Relaxed surfaces of Cs2HgCl2F2 (I4/mmm)

Miller indices refer to the conventional cell with roughly a = 5.0 Å, c = 16.2 Å. A slab's termination, or an adsorbate's site, needn't be the most stable one. Unless it was free, the lattice is the bulk crystal's, which may come from another functional.

A (001) slab (4 Cl, 4 Cs, 4 F and 2 Hg atoms), relaxed in r2SCAN+rVV10:
14
Lattice="4.8695 0 0 0 4.8695 0 0 0 29.2679" pbc="T T F"
Cl 0 0 8.189
Cs 2.435 2.435 8.771
Hg 0 0 10.672
F 2.435 0 10.681
F 0 2.435 10.681
Cs 2.435 2.435 12.613
Cl 0 0 13.168
Cl 2.435 2.435 16.1
Cs 0 0 16.655
F 2.435 0 18.587
F 0 2.435 18.587
Hg 2.435 2.435 18.596
Cs 0 0 20.497
Cl 2.435 2.435 21.079

A (211) slab (20 Cl, 20 Cs, 20 F and 10 Hg atoms), relaxed in r2SCAN+rVV10:
70
Lattice="10.8886 0 0 -4.3554 15.9552 0 0 0 27.1667" pbc="T T F"
Cs -0.3 5.982 8.618
Cs 3.078 14.236 8.557
F -2.218 15.785 8.594
Cl 3.318 10.342 8.709
Cl -0.196 2.417 8.773
Cl 3.287 5.708 9.09
Hg 0.045 0.021 9.318
Hg 3.139 8.072 9.316
Cl 6.311 13.493 9.418
F 8.493 7.716 9.504
F 1.02 15.821 9.552
Cs 3.352 1.983 9.87
Cs 6.64 10.02 10.056
F 1.096 7.911 10.396
F 8.763 0.033 10.474
Cs -1.128 14.139 10.61
Cs 6.493 6.13 10.803
Cl -1.055 10.678 11.008
Cl 6.535 2.801 11.104
F 4.383 8.22 11.319
Hg -1.144 8.245 11.437
F 1.069 0.254 11.487
Hg 6.549 0.311 11.463
Cl 2.199 13.724 11.843
Cl -1.093 5.765 11.893
Cs 9.797 2.307 12.161
Cs 2.147 10.328 12.226
F 7.552 8.405 12.512
F 4.375 0.442 12.602
Cs 2.182 6.49 12.791
Cs 5.453 14.458 12.789
Cl 2.229 3.053 13.105
Cl 5.431 11.026 13.141
Hg 2.205 0.589 13.548
F 7.617 0.6 13.606
F 0.005 8.567 13.56
Hg 5.417 8.577 13.618
Cl -2.164 14.096 14.026
Cl 5.393 6.114 14.061
Cs 5.44 2.677 14.376
Cs -2.186 10.664 14.377
F 3.247 8.725 14.565
F 0.07 0.762 14.655
Cs 1.12 14.794 14.941
Cs 8.714 6.859 15.005
Cl 8.715 3.401 15.274
Cl 1.068 11.398 15.324
Hg 8.766 0.921 15.73
Hg 1.073 8.856 15.704
F 6.553 8.912 15.679
F 3.239 0.947 15.847
Cl 1.087 6.366 16.062
Cl 4.321 14.443 16.159
Cs 1.129 3.037 16.364
Cs 4.395 10.982 16.557
F -1.141 9.134 16.692
F 6.526 1.256 16.771
Cs -3.373 15.102 17.111
Cs 4.27 7.184 17.296
F 2.246 9.301 17.615
F 10.018 1.45 17.663
Cl -3.044 11.629 17.749
Hg 7.578 9.145 17.849
Hg 4.483 1.095 17.851
Cl 4.335 3.458 18.076
Cl 7.818 6.749 18.394
Cs 7.922 3.185 18.548
Cl -0.051 14.779 18.458
F 5.485 9.337 18.573
Cs 0.188 10.886 18.61

A (112) slab (8 Cl, 8 Cs, 8 F and 4 Hg atoms), relaxed in r2SCAN+rVV10:
28
Lattice="6.8866 0 0 0 8.6205 0 0 0 29.0067" pbc="T T F"
F 2.176 0.444 8.62
Cl 6.747 6.508 8.654
Cs 3.363 6.631 9.027
Hg 0.197 0.026 9.68
Cl 6.822 2.266 10.533
Cs 3.442 1.741 10.69
F 5.071 7.903 11.349
F 1.693 7.868 11.427
Cl 3.388 4.898 11.996
Cs 6.828 5.489 12.091
Hg 3.434 7.237 12.959
Cs 6.836 0.394 13.628
Cl 3.395 0.909 14.02
F 1.698 6.561 14.504
F 5.142 6.554 14.502
Cl 6.838 3.586 14.986
Cs 3.393 4.1 15.379
Hg 6.878 5.878 16.047
Cs 3.384 7.626 16.916
Cl 6.831 8.217 17.011
F 5.136 5.247 17.58
F 1.627 5.212 17.658
Cs 6.886 2.753 18.317
Cl 3.379 2.229 18.474
Hg 3.64 4.468 19.327
Cs 6.806 6.484 19.98
F 5.619 4.051 20.387
Cl 3.304 6.607 20.353

A (114) slab (8 Cl, 8 Cs, 8 F and 4 Hg atoms), relaxed in r2SCAN+rVV10:
28
Lattice="6.8866 0 0 3.4433 10.4824 0 0 0 27.4429" pbc="T T F"
Cl 7.034 10.226 8.13
Cs 3.531 10.243 8.53
F 1.304 2.196 8.862
Hg 3.267 1.47 9.777
Cl 3.488 7.69 10.811
F 5.228 0.297 11.105
Cs 6.939 8.235 11.13
F 1.768 0.216 11.19
Cs 6.897 2.86 11.19
Cl 3.512 3.351 11.278
Hg 3.442 9.611 12.411
Cl 6.924 5.555 13.346
Cs 3.484 0.654 13.666
F 5.178 8.52 13.727
F 8.621 8.527 13.716
Cs 3.484 5.91 13.777
Cl 6.924 1.009 14.097
Hg 6.885 7.435 15.032
Cl 3.512 3.213 16.165
Cs 6.897 3.704 16.252
F 5.228 6.267 16.338
F 8.654 6.348 16.252
Cs 3.496 8.811 16.313
Cl 6.931 9.357 16.632
Hg 3.267 5.094 17.666
F 8.191 4.368 18.581
Cs 6.975 6.803 18.913
Cl 3.591 6.82 19.313

A (111) slab (14 Cl, 14 Cs, 14 F and 7 Hg atoms), relaxed in r2SCAN+rVV10:
49
Lattice="6.8866 0 0 -3.4433 16.1766 0 0 0 29.8375" pbc="T T F"
F 4.793 0.172 8.673
Cl 3.637 13.812 9.226
Cs 0.135 14.056 9.529
Hg 3.32 16.12 9.8
Cl 0.143 2.314 10.191
F 1.318 7.966 10.314
Cs 3.529 1.925 10.365
Cl 3.508 5.385 10.943
Cs 0.009 5.687 11.139
Hg 3.212 7.726 11.535
F -1.573 15.774 11.537
F 1.803 15.744 11.654
Cl 3.486 10.111 11.914
Cs -0.023 9.629 12.066
Cl 0.098 12.957 12.789
Cs 3.544 13.541 12.794
F 5.138 7.356 13.215
F 1.67 7.327 13.333
Hg 0.05 15.442 13.256
Cs 0.09 1.122 13.584
Cl 3.529 1.728 13.813
Cl -0.042 4.513 14.354
Cs 3.414 5.11 14.528
Hg -0.103 6.989 14.919
F -1.656 15.074 14.915
F 1.787 15.081 14.923
Cs 3.414 8.868 15.309
Cl -0.042 9.465 15.484
Cl 3.529 12.25 16.024
Cs 0.09 12.856 16.253
F 1.67 6.65 16.505
F 5.138 6.622 16.623
Hg 3.494 14.712 16.581
Cs 3.544 0.437 17.044
Cl 0.098 1.021 17.048
Cs -0.023 4.349 17.771
Cl 3.486 3.867 17.923
F -1.64 14.411 18.184
Hg 3.212 6.252 18.302
F 1.87 14.38 18.3
Cs 0.009 8.291 18.699
Cl 3.508 8.593 18.894
F 1.318 6.012 19.523
Cs 3.529 12.053 19.473
Cl 0.143 11.664 19.646
Hg -0.123 14.035 20.038
Cs -3.308 16.099 20.309
Cl 3.637 0.166 20.612
F -2.094 13.806 21.164

A (110) slab (8 Cl, 8 Cs, 8 F and 4 Hg atoms), relaxed in r2SCAN+rVV10:
28
Lattice="6.8866 0 0 -3.4433 7.9029 0 0 0 30.1531" pbc="T T F"
F 4.854 0 8.67
Cl 0.135 2.416 9.796
Cl 3.578 5.486 9.796
Hg 6.743 0 9.91
Cs 3.514 2.03 9.962
Cs 0.071 5.873 9.962
F 1.765 0 11.595
F 5.186 0 11.742
Cs 0.013 1.92 13.343
Cs 3.457 5.983 13.343
Hg 3.413 0 13.362
Cl 3.449 2.512 13.383
Cl 0.005 5.391 13.383
F 1.706 0 15.069
F 5.149 0 15.085
Hg 6.856 0 16.791
Cs 3.457 1.92 16.81
Cl 0.005 2.512 16.77
Cl 3.449 5.391 16.77
Cs 0.013 5.983 16.81
F 1.742 0 18.411
F 5.208 0 18.559
Hg 3.3 0 20.244
Cs 0.071 2.03 20.191
Cs 3.514 5.873 20.191
Cl 3.578 2.416 20.357
Cl 0.135 5.486 20.357
F 1.411 0 21.483

A (213) slab (24 Cl, 24 Cs, 24 F and 12 Hg atoms), relaxed in r2SCAN+rVV10:
84
Lattice="10.8886 0 0 -2.1777 17.1028 0 0 0 28.4555" pbc="T T F"
Cl -0.961 10.526 8.042
Cl -0.162 2.001 8.083
F 0.093 16.629 8.641
Cs 6.315 6.563 9.013
Cs 5.309 15.274 8.99
Hg -2.057 17.019 9.206
Cs 3.317 1.99 9.323
Hg 9.732 8.547 9.262
F 4.146 8.394 9.503
Cs 2.272 10.627 9.508
F 3.22 17.07 9.516
Cl 9.818 6.25 9.813
Cl 8.537 14.757 10.041
Cl 6.456 3.321 10.231
Cl 5.419 11.695 10.186
F 7.654 8.837 10.321
F 8.687 0.371 10.426
Cs 1.101 15.684 11.046
Hg 6.533 0.922 11.213
Cs 2.187 7.113 11.181
F 0.074 9.269 11.167
Hg 5.415 9.414 11.216
F 1.077 0.81 11.288
Cs 9.773 2.956 11.3
Cs 8.676 11.572 11.384
Cl 2.164 3.917 12.197
Cl 5.474 7.08 12.248
F 3.211 9.759 12.237
Cl 1.078 12.426 12.194
F 4.355 1.267 12.273
Cl 4.374 15.593 12.263
Cs 8.708 8.03 13.005
Cs 7.614 16.555 12.976
Hg 2.176 1.636 13.226
F 7.605 1.691 13.2
F 6.55 10.197 13.177
Hg 1.069 10.2 13.293
Cs 5.425 3.833 13.467
Cs 4.358 12.422 13.495
Cl 8.75 4.79 14.157
F -1.108 10.605 14.174
Cl 7.646 13.33 14.177
F 0.019 2.106 14.281
Cl 1.05 7.921 14.298
Cl -0.024 16.484 14.278
Cs 5.442 0.288 14.961
Cs 4.374 8.877 14.988
Hg 8.731 2.511 15.163
Hg 7.624 11.075 15.23
F 3.25 2.514 15.279
F 2.195 11.02 15.256
Cs 1.091 4.681 15.45
Cs 0.008 13.259 15.48
F 6.588 2.951 16.218
Cl 4.326 5.631 16.207
F 5.445 11.444 16.182
Cl 3.249 14.221 16.192
Cl 8.722 0.284 16.262
Cl 7.636 8.794 16.258
Cs 1.124 1.138 17.071
Hg 4.385 3.297 17.24
Cs 0.027 9.755 17.156
Hg 3.266 11.789 17.243
F 8.722 11.901 17.168
F 9.726 3.442 17.288
Cs 7.613 5.598 17.275
Cs 6.521 14.13 17.41
F 1.113 12.339 18.03
F 2.146 3.874 18.135
Cl 3.343 9.39 18.225
Cl 4.381 1.016 18.27
Cl -0.915 15.056 18.414
Cl -0.019 6.46 18.642
Cs 7.528 2.083 18.947
F 4.402 12.744 18.939
F 5.653 4.317 18.952
Cs 6.483 10.721 19.132
Hg 0.068 4.164 19.193
Hg -1.21 12.794 19.249
Cs 3.485 6.148 19.442
Cs 2.313 14.54 19.465
F 7.529 13.184 19.814
Cl -0.128 2.184 20.413
Cl -0.927 10.71 20.372

A (101) slab (12 Cl, 12 Cs, 12 F and 6 Hg atoms), relaxed in r2SCAN+rVV10 with the first 16 atoms held:
42
Lattice="8.6205 0 0 2.7507 9.3426 0 0 0 30.3411" pbc="T T F"
Cs 5.483 3.462 12.844
Cs 6.858 8.133 12.844
F 6.557 0.607 13.41
F 7.933 5.279 13.41
Cs 9.007 2.424 13.976
Cs 10.383 7.095 13.976
Cl 3.585 1.483 15.003
Cl 4.96 6.154 15.003
Hg 5.87 0.81 15.736
F 6.557 3.146 15.736
Hg 7.245 5.481 15.736
F 7.933 7.817 15.736
Cl 8.155 0.137 16.47
Cl 9.53 4.808 16.47
Cs 4.108 3.867 17.497
Cs 5.483 8.538 17.497
Cs 8.411 7.686 8.351
F 9.551 5.085 8.895
F 10.758 9.25 8.888
Cs 1.335 2.149 9.252
Cs 3.23 6.659 9.598
Cl 4.894 1.077 10.26
Cl 6.373 5.74 10.272
Hg 7.193 0.451 11.064
Hg 8.626 5.05 11.091
F 9.319 7.416 11.129
F 7.937 2.735 11.218
Cl 3.669 9.146 11.845
Cl 2.294 4.328 11.869
F 5.199 1.038 18.057
F 6.582 5.626 18.052
Cs 7.609 2.793 18.722
Cs 9.141 7.5 18.684
Cl 2.229 1.766 19.868
Cl 3.709 6.68 19.932
F 6.722 8.137 20.038
F 5.014 3.668 20.296
Hg 5.998 5.916 20.338
Hg 4.492 1.118 20.366
Cl 8.094 5.182 21.301
Cl 6.578 0.658 21.36
Cs 2.794 4.266 22.01
